Relaxed structures: amorphous SiO2/HfO2 with an oxide layer of 75% Ti and 25% Nd

Each slab has the added oxide between SiO2 below and HfO2 above. Learned potentials melted, quenched and relaxed it. DFT then relaxed only its middle, for up to 12 steps.

A slab (Hf24Nd2O111Si24Ti6), relaxed in r2SCAN:
167
Lattice="10.5 0 0 0 10.5 0 0 0 29" pbc="T T F"
O 4.05 3.231 5.267
O 6.595 4.036 5.339
O 1.349 4.02 5.519
O 7.47 6.649 5.53
O 6.12 1.372 5.676
O 3.249 5.728 5.749
O 5.039 7.69 5.685
Si 5.555 2.891 5.851
O 9.084 4.483 5.938
O 6.96 9.418 5.886
Si 2.902 4.169 5.999
Si 7.578 5.099 6.104
Si 6.583 7.89 6.166
O 8.576 0.774 6.358
Si 0.034 3.964 6.503
Si 3.808 7.034 6.513
Si 7.029 0.372 6.612
O 2.605 8.134 6.623
O 0.008 2.388 6.891
O 0.534 10.145 6.855
Si 9.966 0.881 7.168
O 5.448 2.96 7.458
Si 1.488 8.949 7.509
O 2.979 3.756 7.59
O 6.995 5.216 7.639
O 0.316 5.029 7.695
O 6.71 7.757 7.79
O 4.504 6.445 7.888
O 0.514 7.755 8.065
O 6.599 0.377 8.237
Si 4.164 3.02 8.415
Si 6.077 6.374 8.357
O 2.411 9.719 8.595
O 9.461 0.794 8.697
Si 0.559 6.25 8.706
O 3.743 1.508 8.823
O 2.066 6.184 9.312
Si 3.324 0.157 9.601
O 4.648 3.883 9.684
Si 6.345 0.606 9.789
O 10.021 6.016 9.941
O 5.819 6.441 9.9
Si 9.271 0.021 10.186
O 4.918 10.288 10.184
O 6.343 2.117 10.289
O 7.667 0.055 10.554
O 9.493 8.92 10.59
Si 5.737 3.503 10.843
Si 2.635 6.644 10.778
O 3.496 7.99 10.828
O 2.468 0.505 10.925
O 6.943 4.622 11.083
O 10.323 0.747 11.182
Si 6.485 6.173 11.321
O 7.247 7.641 11.401
O 3.295 5.382 11.496
Si 10.491 5.998 11.511
O 1.284 6.934 11.669
Si 8.717 8.182 11.84
Si 1.243 0.767 11.983
O 0.191 4.5 12.062
O 5.003 3.341 12.244
Nd 4.887 8.797 12.322
O 9.365 6.789 12.353
O 5.491 6.344 12.572
O 1.326 2.217 12.679
O 8.52 9.124 13.12
O 1.454 10.151 13.128
Hf 4.14 4.869 13.197
Si 0.876 3.654 13.272
O 7.57 3.654 13.834
O 2.234 4.378 13.843
O 4.81 1.227 14.126
O 3.424 8.596 14.109
O 7.31 0.549 14.263
O 6.165 8.567 14.308
Si 1.949 9.259 14.4
Si 7.537 9.469 14.391
Ti 6.439 2.16 14.622
O 10.436 3.679 14.588
O 0.734 8.226 14.719
O 5.095 3.841 14.796
O 4.135 6.179 14.972
Ti 8.589 4.129 15.172
O 9.832 6.005 15.698
O 2.304 10.134 15.736
Ti 4.76 8.178 15.836
O 8.316 9.001 15.753
Hf 3.977 1.074 15.883
O 8.113 2.53 15.871
Ti 9.866 7.748 15.884
Ti 5.198 5.133 16.034
Nd 1.763 4.961 16.077
O 7.121 5.193 16.054
O 5.787 1.922 16.39
O 2.704 2.545 16.374
O 5.336 9.73 16.489
O 5.69 7.068 17.004
O 3.884 4.825 17.333
O 3.33 8.005 17.285
O 0.44 8.059 17.329
O 8.647 0.524 17.65
O 0.864 0.719 17.744
Hf 7.496 2.351 17.79
O 1.035 3.776 17.787
O 8.769 4.168 17.762
O 8.377 7.562 17.811
O 3.376 0.543 17.881
Hf 1.928 9.442 17.89
Hf 7.363 9.49 17.902
Ti 1.954 2.186 18.141
Hf 7.362 5.737 18.091
O 6.217 3.84 18.339
O 6.375 0.863 18.666
Hf 4.394 7.471 19.043
O 5.739 9.013 19.127
Hf 4.482 4.325 19.236
O 0.5 5.956 19.186
Hf 9.923 7.574 19.245
Hf 4.673 0.285 19.35
Hf 9.923 0.628 19.265
Hf 10.123 4.149 19.271
O 5.786 6.027 19.364
O 3.477 2.465 19.523
O 0.558 9.336 19.454
O 0.665 2.291 19.647
O 8.562 2.325 19.642
O 8.541 5.824 19.75
O 3.261 5.886 19.732
O 3.212 9.22 19.655
O 8.465 9.409 19.657
O 9.665 7.599 21.349
O 4.421 0.604 21.36
O 9.669 0.604 21.354
O 4.418 4.1 21.361
O 9.667 4.101 21.356
O 4.416 7.598 21.355
O 1.884 7.601 21.544
O 7.136 7.6 21.543
O 1.891 0.603 21.554
O 7.138 0.599 21.551
O 1.888 4.101 21.555
O 7.137 4.098 21.554
Hf 8.253 2.35 21.838
Hf 3.005 2.353 21.845
Hf 3.002 5.852 21.839
Hf 8.252 5.85 21.833
Hf 3.002 9.35 21.836
Hf 8.252 9.349 21.831
Hf 0.415 0.6 22.942
Hf 5.666 0.597 22.945
Hf 0.413 4.101 22.944
Hf 5.665 4.099 22.946
Hf 0.413 7.6 22.936
Hf 5.665 7.598 22.939
O 4.367 2.353 23.325
O 9.616 2.353 23.316
O 4.366 5.853 23.316
O 9.614 5.856 23.312
O 4.368 9.348 23.311
O 9.617 9.351 23.306
O 6.81 2.347 23.365
O 1.558 2.351 23.368
O 1.557 5.853 23.363
O 6.81 5.851 23.36
O 1.559 9.347 23.361
O 6.811 9.346 23.361

A slab (Hf24Nd2O111Si24Ti6), relaxed in r2SCAN:
167
Lattice="10.5 0 0 0 10.5 0 0 0 29" pbc="T T F"
O 5.556 5.339 5.29
O 2.915 6.08 5.316
O 3.831 10.454 5.329
O 4.749 7.971 5.41
O 6.627 9.704 5.433
O 1.243 9.675 5.564
O 7.293 3.114 5.842
Si 4.431 6.442 5.795
O 9.223 9.119 5.832
O 0.517 7.113 5.949
Si 5.069 9.499 5.869
O 1.045 4.351 5.95
Si 2.395 0.167 6.127
O 1.891 1.73 6.182
Si 1.555 5.878 6.206
O 9.864 2.401 6.253
Si 6.113 4.17 6.288
Si 0.204 8.68 6.34
Si 7.862 9.688 6.51
Si 0.844 2.901 6.686
Si 8.362 2.306 6.819
O 4.822 3.277 6.76
O 8.015 0.734 6.998
O 4.457 6.346 7.409
O 5.171 9.845 7.468
O 6.718 4.893 7.627
O 2.683 10.059 7.614
O 7.599 8.615 7.725
O 1.917 5.953 7.787
O 0.293 8.938 7.947
Si 4.509 2.993 8.34
O 8.348 3.036 8.29
O 0.941 3.118 8.3
Si 4.021 10.445 8.449
O 3.85 1.557 8.539
Si 3.371 5.82 8.472
Si 7.117 3.914 8.87
O 3.652 4.265 8.889
O 5.891 2.902 9.175
Si 7.75 8.624 9.323
Si 0.081 8.14 9.407
O 9.011 7.633 9.578
O 3.798 6.886 9.673
Si 0.529 2.754 9.843
O 6.298 8.122 9.846
O 4.094 9.644 9.864
O 10.37 1.264 9.981
O 8.22 10.07 9.958
O 7.409 4.897 10.08
O 1.011 7.076 10.114
Si 4.725 8.099 10.217
O 9.884 3.671 10.545
O 0.183 9.342 10.559
Si 9.594 0.053 10.749
O 1.899 2.967 10.715
Si 7.179 4.906 11.673
O 4.607 8.161 11.818
O 6.607 3.426 12.021
O 6.187 6.086 12.05
Si 9.775 3.917 12.157
O 9.343 0.107 12.333
Nd 3.312 0.241 12.332
Si 2.021 3.348 12.348
O 8.649 5.067 12.367
Nd 0.678 7.622 12.385
O 0.753 4.401 12.578
O 3.249 4.283 12.865
Si 5.543 7.312 12.905
O 2.006 1.908 13.023
O 9.485 2.634 13.066
O 1.944 9.235 13.234
O 5.048 1.629 13.257
Si 6.155 2.799 13.446
O 6.713 8.308 13.366
Ti 9.03 1.095 13.933
O 4.46 6.702 13.92
O 9.332 7.561 13.858
O 7.286 1.735 14.057
O 4.28 9.769 14.143
O 1.529 6.285 14.241
Ti 3.19 5.475 14.304
O 6.04 4.026 14.477
Hf 5.946 0.177 14.674
Si 7.935 8.097 14.66
O 7.781 9.772 14.861
O 7.042 6.757 15.181
Ti 2.656 9.306 15.193
O 9.638 1.109 15.6
Hf 0.051 6.972 15.561
O 1.007 8.569 15.628
Ti 6.945 5.041 15.778
O 3.42 4.811 15.934
O 8.652 4.6 16.016
O 2.769 0.265 16.223
O 8.868 8.008 16.199
O 3.579 8.069 16.175
O 5.472 1.055 16.26
O 6.304 4.32 17.369
O 0.257 6.3 17.445
Hf 9.354 1.009 17.586
Hf 4.076 0.719 17.698
O 10.413 2.822 17.679
O 5.344 6.521 17.679
O 5.398 9.499 17.744
Hf 4.064 4.793 17.834
O 10.489 9.789 17.762
Ti 4.147 7.991 17.883
O 7.919 2.36 18.144
O 4.416 2.743 18.059
Hf 8.89 4.285 18.069
O 8.297 6.276 18.146
Hf 9.054 8.235 18.189
O 7.975 10.078 18.264
O 2.987 6.617 18.534
O 2.999 9.343 18.624
O 2.283 4.319 18.811
O 2.339 1.223 18.924
Hf 6.21 2.904 19.111
Hf 1.14 2.761 19.236
Hf 1.206 6.12 19.174
Hf 6.617 6.242 19.276
Ti 6.398 9.578 19.303
Hf 1.264 9.955 19.252
O 5.496 0.898 19.568
O 7.591 4.409 19.639
O 0.143 7.992 19.629
O 7.615 8.091 19.616
O 10.335 1.054 19.672
O 10.35 4.551 19.663
O 5.076 4.661 19.712
O 5.179 8.045 19.749
O 1.071 2.777 21.342
O 6.322 2.777 21.34
O 1.073 6.277 21.344
O 6.323 6.278 21.342
O 1.076 9.771 21.347
O 6.323 9.774 21.343
O 3.795 2.785 21.536
O 9.044 2.776 21.534
O 3.793 6.287 21.538
O 9.045 6.28 21.538
O 3.795 9.782 21.538
O 9.047 9.776 21.537
Hf 4.91 1.033 21.824
Hf 10.161 1.027 21.825
Hf 4.91 4.535 21.824
Hf 10.16 4.528 21.825
Hf 4.912 8.034 21.826
Hf 10.164 8.028 21.829
Hf 2.325 2.783 22.926
Hf 7.572 2.776 22.925
Hf 2.324 6.283 22.93
Hf 7.575 6.277 22.927
Hf 2.327 9.781 22.931
Hf 7.576 9.776 22.927
O 1.029 1.033 23.3
O 3.471 1.034 23.349
O 6.277 1.031 23.299
O 8.72 1.027 23.349
O 1.028 4.533 23.3
O 6.278 4.531 23.298
O 8.72 4.525 23.348
O 1.033 8.028 23.305
O 6.283 8.028 23.3
O 3.471 4.535 23.35
O 3.476 8.035 23.357
O 8.725 8.028 23.355

A slab (Hf24Nd2O111Si24Ti6), relaxed in r2SCAN:
167
Lattice="10.5 0 0 0 10.5 0 0 0 29" pbc="T T F"
O 7.792 6.409 5.28
O 9.318 0.576 5.394
O 6.5 4.325 5.433
O 5.131 6.697 5.388
O 0.735 9.336 5.418
O 4.4 3.028 5.47
O 9.634 3.344 5.564
O 7.236 1.981 5.719
O 1.735 3.892 5.655
O 2.828 7.731 5.677
O 10.344 5.91 5.771
Si 6.416 5.857 5.855
Si 5.953 2.95 6.035
O 9.013 8.357 6.034
Si 8.843 1.992 6.054
Si 9.833 9.723 6.13
Si 0.259 4.372 6.175
Si 9.035 6.769 6.236
Si 2.049 9.017 6.275
Si 3.193 3.701 6.383
O 2.794 10.474 6.383
Si 3.943 6.858 6.491
O 3.531 5.275 6.864
O 3.059 2.506 7.506
O 6.294 5.914 7.484
O 9.304 1.963 7.623
O 5.747 2.725 7.624
Si 2.815 0.906 7.735
O 4.352 7.884 7.727
O 9.842 10.011 7.73
O 0.318 4.396 7.802
O 8.743 6.346 7.808
O 1.593 8.544 7.758
O 1.346 0.961 8.426
Si 10.226 0.905 8.457
O 3.918 0.04 8.62
Si 7.461 5.685 8.586
O 7.516 4.09 8.903
Si 6.514 2.83 9.044
Si 4.145 8.911 8.999
O 1.53 6.307 9.059
Si 0.639 4.98 9.235
O 7.243 1.409 9.278
Si 1.469 7.924 9.261
O 7.184 6.683 9.823
O 2.9 8.402 9.925
O 9.907 1.173 10.001
O 5.362 8.583 9.984
O 1.471 3.879 10.113
O 9.756 5.234 10.063
O 7.652 9.476 10.193
O 5.618 3.095 10.384
Si 6.815 8.112 10.483
O 0.471 8.212 10.466
Si 7.129 0.457 10.591
O 5.572 0.608 11.084
Si 9.555 1.632 11.499
Si 5.004 2.081 11.518
O 3.423 2.549 11.588
Si 9.671 4.837 11.639
O 3.31 5.464 11.666
O 8.067 1.054 11.779
O 9.518 3.231 11.762
Ti 2.188 4.002 11.76
O 6.983 7.848 12.07
O 0.623 5.307 12.242
O 8.443 5.593 12.332
Nd 1.553 7.485 12.359
O 0.154 1.003 12.468
O 5.85 5.664 12.84
Si 7.24 6.496 12.928
Si 4.248 5.611 13.041
O 5.27 2.132 13.126
O 2.7 0.707 13.38
O 1.66 3.175 13.437
Si 1.131 0.431 13.603
O 3.634 6.998 13.629
O 0.855 9.323 13.684
Ti 3.56 2.376 13.802
O 3.884 4.297 13.886
O 7.686 6.919 14.428
O 0.684 7.041 14.707
O 0.673 1.049 15.077
Hf 1.008 3.064 15.329
O 9.977 4.382 15.541
O 2.968 2.206 15.573
Ti 0.546 8.727 15.556
Nd 3.79 7.351 15.916
O 5.792 8.552 15.918
O 1.951 4.92 16.046
O 9.416 9.211 16.015
O 2.271 9.357 16.005
Ti 0.386 5.841 16.088
Ti 7.029 7.245 16.098
O 5.811 5.894 16.212
Hf 2.359 0.642 16.902
O 0.612 7.505 17.229
O 4.33 0.651 17.43
O 1.16 2.634 17.429
O 8.018 6.062 17.556
O 7.488 0.544 17.662
O 7.454 8.466 17.736
O 0.45 0.172 17.752
O 3.809 5.835 17.753
O 4.112 3.344 17.866
O 7.504 3.532 17.9
Hf 5.712 4.628 17.89
O 4.114 8.496 17.905
O 0.292 5.167 18.021
Hf 5.727 9.749 17.974
Hf 9.112 9.859 17.953
Hf 2.346 4.411 18.15
Ti 9.041 4.684 18.452
O 2.425 0.791 19.056
Hf 7.505 1.909 19.236
Hf 0.588 1.681 19.258
Hf 4.171 1.845 19.28
O 5.852 5.994 19.302
Hf 0.599 7.073 19.306
Hf 3.904 7.188 19.339
Hf 7.534 7.193 19.321
O 5.806 0.68 19.523
O 9.235 0.765 19.506
O 9.376 3.238 19.64
O 2.205 5.861 19.579
O 9.357 8.473 19.557
O 2.216 3.186 19.775
O 5.796 3.244 19.75
O 9.146 5.9 19.795
O 2.16 8.339 19.761
O 5.845 8.51 19.754
O 0.53 2.067 21.409
O 4.027 2.068 21.408
O 7.528 2.069 21.41
O 0.529 7.319 21.4
O 4.03 7.32 21.4
O 7.531 7.32 21.402
O 0.53 4.594 21.598
O 4.026 4.594 21.596
O 7.528 4.596 21.598
O 0.529 9.846 21.598
O 4.034 9.847 21.597
O 7.533 9.848 21.595
Hf 2.278 3.477 21.89
Hf 5.777 3.48 21.888
Hf 9.278 3.479 21.889
Hf 2.282 8.731 21.881
Hf 5.783 8.731 21.881
Hf 9.28 8.731 21.884
Hf 0.53 0.814 22.992
Hf 4.032 0.815 22.991
Hf 7.531 0.815 22.992
Hf 0.531 6.067 22.986
Hf 4.029 6.067 22.984
Hf 7.529 6.068 22.986
O 2.277 2.107 23.366
O 5.775 2.112 23.364
O 9.281 2.11 23.364
O 2.28 4.917 23.415
O 5.777 4.922 23.41
O 9.278 4.92 23.413
O 2.278 7.36 23.353
O 5.78 7.363 23.355
O 9.282 7.361 23.358
O 2.282 10.165 23.411
O 5.784 10.168 23.413
O 9.278 10.166 23.416

A slab (Hf24Nd2O111Si24Ti6), relaxed in r2SCAN:
167
Lattice="10.5 0 0 0 10.5 0 0 0 29" pbc="T T F"
O 3.676 7.601 5.199
O 3.082 10.198 5.333
O 5.307 5.463 5.414
O 2.122 2.226 5.496
O 2.661 4.949 5.489
O 0.123 4.007 5.691
O 5.762 9.239 5.706
Si 3.829 6.07 5.796
O 0.396 0.261 5.924
O 7.866 4.524 5.948
O 7.292 7.121 5.939
Si 4.127 9.036 5.878
O 8.884 2.026 6.049
O 8.358 9.813 6.003
Si 1.979 0.696 6.072
Si 1.704 3.715 6.052
Si 6.698 5.622 6.295
Si 9.169 3.607 6.373
Si 7.172 8.71 6.372
Si 9.377 0.523 6.501
O 3.804 6.419 7.379
O 4.008 9.13 7.495
O 2.336 0.606 7.666
O 1.901 3.538 7.655
O 6.119 5.39 7.847
O 9.402 3.874 7.958
O 7.287 8.563 8.006
O 9.405 0.626 8.128
O 8.967 6.445 8.242
Si 3.455 10.267 8.49
Si 4.685 5.792 8.57
Si 9.754 5.168 8.863
O 0.86 5.498 8.915
Si 8.414 7.812 8.916
O 4.608 0.813 9.013
Si 2.049 4.37 9.031
O 3.639 4.696 9.203
O 7.136 0.413 9.286
Si 8.708 0.122 9.453
O 9.247 9.056 9.543
O 4.978 6.778 9.781
O 2.763 9.697 9.881
Si 5.747 0.282 10.078
O 7.545 7.246 10.16
O 1.62 3.624 10.421
O 9.601 4.637 10.413
O 5.626 9.188 10.379
O 9.113 1.087 10.641
Si 6.054 7.65 10.604
Si 0.29 3.984 11.339
O 5.563 1.085 11.435
Si 2.451 9.407 11.45
O 0.904 9.05 11.731
O 10.447 2.601 12.073
O 3.456 8.325 12.115
Si 9.189 1.588 12.167
O 6.027 7.331 12.184
O 2.801 0.202 12.493
O 0.763 4.988 12.536
Nd 4.375 2.347 12.723
O 5.875 3.899 12.79
O 9.4 0.188 12.932
O 7.977 2.374 12.857
O 9.309 7.487 12.855
O 8.39 4.961 12.957
Ti 10.187 9.111 13.168
Ti 4.818 8.005 13.307
Si 7.34 3.771 13.435
Si 8.792 6.283 13.781
Si 2.434 0.01 14.111
O 4.292 6.553 14.13
Si 0.722 4.816 14.151
O 1.091 9.646 14.305
O 5.966 8.97 14.473
O 2.45 1.528 14.647
O 0.307 3.386 14.669
O 5.158 1.573 14.832
O 2.153 5.207 14.75
O 10.119 5.889 14.801
O 7.631 6.6 14.864
O 7.272 3.874 15.046
O 9.047 8.977 14.956
O 3.531 9.613 14.986
Si 3.545 5.774 15.33
O 9.93 0.809 15.703
O 4.541 4.546 15.666
Ti 7.421 8.386 15.701
Ti 5.333 10.408 15.729
Hf 0.869 2.084 16.019
Ti 4.394 2.593 16.327
O 0.72 8.058 16.384
Hf 6.636 5.148 16.455
O 3.298 6.826 16.507
Ti 10.03 9.726 16.481
O 6.893 10.032 16.5
O 6.3 7.201 16.768
Hf 2.693 8.683 16.898
O 2.633 2.898 17.02
O 4.554 0.891 17.136
Hf 10.293 6.46 17.089
O 8.794 8.092 17.22
O 1.507 10.471 17.248
O 5.791 3.192 17.291
O 8.515 5.274 17.44
O 0.018 2.961 17.561
O 4.574 9.033 17.73
O 1.33 5.439 18.001
O 9.208 10.403 18.087
O 5.578 5.379 18.302
Hf 5.558 7.392 18.712
O 1.904 8.281 18.69
Hf 1.669 3.333 18.825
O 10.037 6.937 19.12
Hf 5.092 0.337 19.173
Hf 8.689 8.707 19.186
O 6.507 1.753 19.338
Nd 8.939 1.956 19.285
O 3.885 2.064 19.314
Hf 5.303 3.523 19.285
Hf 1.589 10.315 19.392
O 0.85 1.653 19.518
Hf 8.642 5.445 19.503
O 7.422 7.045 19.521
Hf 2.106 6.458 19.624
O 3.908 7.049 19.701
O 6.751 9.44 19.692
O 3.162 4.473 19.832
O 10.303 4.168 19.942
O 7.209 4.097 19.971
O 10.413 9.434 20.048
O 3.456 9.921 20.001
O 1.71 0.371 21.584
O 5.21 0.374 21.578
O 8.701 0.373 21.581
O 1.712 5.623 21.588
O 5.215 5.626 21.59
O 8.704 5.624 21.592
O 1.715 3.094 21.777
O 5.211 3.097 21.782
O 8.71 3.097 21.78
O 1.714 8.344 21.78
O 5.216 8.344 21.783
O 8.712 8.344 21.78
Hf 3.463 4.21 22.071
Hf 6.961 4.214 22.074
Hf 10.463 4.211 22.069
Hf 3.465 9.458 22.064
Hf 6.963 9.46 22.064
Hf 10.462 9.459 22.065
Hf 1.712 1.621 23.167
Hf 5.211 1.62 23.167
Hf 8.709 1.623 23.166
Hf 1.714 6.874 23.172
Hf 5.215 6.873 23.177
Hf 8.712 6.874 23.176
O 3.465 0.324 23.537
O 6.958 0.327 23.538
O 10.455 0.326 23.537
O 3.463 5.576 23.546
O 10.464 5.577 23.544
O 3.46 2.766 23.596
O 6.961 2.769 23.596
O 10.463 2.767 23.589
O 6.96 5.577 23.554
O 3.464 8.018 23.594
O 6.966 8.022 23.598
O 10.463 8.02 23.594

A slab (Hf24Nd2O111Si24Ti6), relaxed in r2SCAN:
167
Lattice="10.5 0 0 0 10.5 0 0 0 29" pbc="T T F"
O 2.317 4.683 5.168
O 10.159 4.002 5.33
O 4.77 3.497 5.361
O 4.715 6.122 5.439
O 7.372 3.883 5.72
Si 3.841 4.795 5.76
O 1.594 2.268 5.942
Si 1.159 3.825 5.956
O 6.919 7.622 5.972
O 6.469 1.469 6.194
Si 6.066 3.047 6.244
O 2.811 0.039 6.314
Si 8.874 3.632 6.282
O 8.157 9.908 6.315
Si 5.41 7.195 6.448
O 4.389 8.449 6.516
O 8.982 2.022 6.575
O 9.612 7.793 6.729
Si 7.846 0.887 6.871
Si 8.081 8.376 6.856
Si 2.26 1.358 7.09
Si 3.17 9.232 7.207
O 3.602 4.779 7.359
O 1.856 8.238 7.374
O 1.033 4.197 7.543
O 8.996 4.578 7.604
O 5.712 3.369 7.816
Si 0.318 7.854 7.849
O 3.384 2.216 7.903
O 5.585 6.609 7.963
O 1.217 0.791 8.193
Si 4.162 3.597 8.302
O 7.567 8.204 8.415
O 7.768 0.681 8.456
Si 10.361 4.846 8.457
O 0.245 6.421 8.623
O 3.718 9.927 8.584
O 10.392 9.069 8.826
Si 6.352 7.397 9.151
Si 0.657 10.424 9.438
O 5.573 0.898 9.649
O 3.823 4.024 9.796
Si 4.758 9.998 9.811
Si 7.165 1.148 9.856
O 10.032 4.153 9.884
O 5.563 8.601 9.877
O 7.694 2.659 10.111
O 10.093 0.801 10.308
O 6.533 6.242 10.253
O 1.855 10.254 10.534
Si 8.836 3.572 10.835
O 7.527 0.16 11.079
O 4.127 10.044 11.303
O 3.559 2.025 11.448
Si 3.948 3.592 11.351
O 8.062 4.757 11.6
Si 6.536 5.292 11.567
Si 2.783 0.562 11.692
O 5.496 4.046 11.667
Si 10.225 1.259 11.871
O 9.538 2.7 11.989
O 1.284 1.38 12.328
O 2.974 4.443 12.319
Si 7.936 10.121 12.539
O 8.058 8.489 12.553
O 9.448 0.205 12.839
O 6.318 6.232 12.87
O 3.537 6.978 13.029
O 2.977 0.096 13.289
Si 2.797 5.632 13.431
Nd 4.622 8.841 13.481
O 1.185 5.913 13.644
O 6.905 0.016 13.7
Ti 7.574 7.2 13.761
Ti 1.843 1.323 14.309
O 0.369 2.435 14.537
O 9.01 6.404 14.523
O 3.222 5.026 14.907
O 6.675 8.13 14.959
Ti 0.162 6.132 15.094
O 3.149 2.246 15.156
O 7.94 3.101 15.336
O 1.254 10.473 15.351
O 3.546 8.688 15.483
Ti 9.707 2.795 15.836
Nd 7.762 10.108 15.855
O 0.632 7.689 16.021
Ti 3.5 3.727 16.123
O 0.028 4.602 16.115
Ti 1.962 9.005 16.087
O 5.496 3.987 16.219
O 9.5 1.043 16.34
Si 6.697 2.877 16.337
O 6.232 1.31 16.425
O 2.39 4.052 17.514
O 1.944 1.635 17.831
O 9.955 2.824 17.924
O 7.185 3.163 17.897
O 1.561 9.444 17.902
O 9.454 9.514 17.921
O 6.771 9.582 17.946
O 4.297 6.217 18.001
O 9.508 6.254 18.019
Hf 0.197 0.82 18.127
O 4.513 2.655 18.083
O 6.752 6.257 18.131
O 4.257 9.652 18.05
Hf 0.343 4.678 18.225
O 1.528 6.382 18.158
Hf 5.36 0.808 18.373
Hf 5.491 4.567 18.43
Hf 0.142 7.894 18.441
Hf 5.392 7.907 18.438
Hf 2.815 2.647 19.364
Hf 8.103 9.679 19.547
O 9.195 0.966 19.587
Hf 8.287 2.791 19.596
Hf 2.906 6.133 19.572
Hf 8.129 6.194 19.578
Hf 2.795 9.723 19.598
O 3.936 0.931 19.845
O 4.033 4.432 19.822
O 9.321 4.484 19.764
O 3.952 7.923 19.848
O 6.696 0.951 19.889
O 1.474 4.346 19.945
O 9.193 7.949 19.9
O 1.325 0.766 20.026
O 6.764 4.416 20.034
O 6.661 8.003 20.019
O 1.399 8.04 20.055
O 2.582 2.68 21.671
O 7.833 2.677 21.675
O 2.577 6.187 21.669
O 7.829 6.176 21.674
O 2.584 9.678 21.667
O 7.835 9.672 21.675
O 0.057 2.68 21.863
O 5.309 2.679 21.869
O 0.053 6.181 21.863
O 5.304 6.179 21.866
O 0.058 9.679 21.862
O 5.309 9.678 21.868
Hf 1.174 0.929 22.152
Hf 6.424 0.928 22.161
Hf 1.171 4.432 22.154
Hf 6.421 4.43 22.159
Hf 1.173 7.93 22.151
Hf 6.423 7.928 22.159
Hf 3.837 2.678 23.256
Hf 9.089 2.677 23.256
Hf 3.834 6.18 23.254
Hf 9.087 6.178 23.255
Hf 3.837 9.677 23.253
Hf 9.092 9.675 23.255
O 2.545 0.931 23.624
O 7.798 0.93 23.63
O 2.542 4.434 23.625
O 7.795 4.43 23.629
O 2.544 7.935 23.625
O 7.795 7.927 23.631
O 4.986 0.928 23.681
O 10.238 0.927 23.676
O 4.982 4.429 23.681
O 10.236 4.429 23.678
O 4.985 7.926 23.681
O 10.237 7.929 23.678
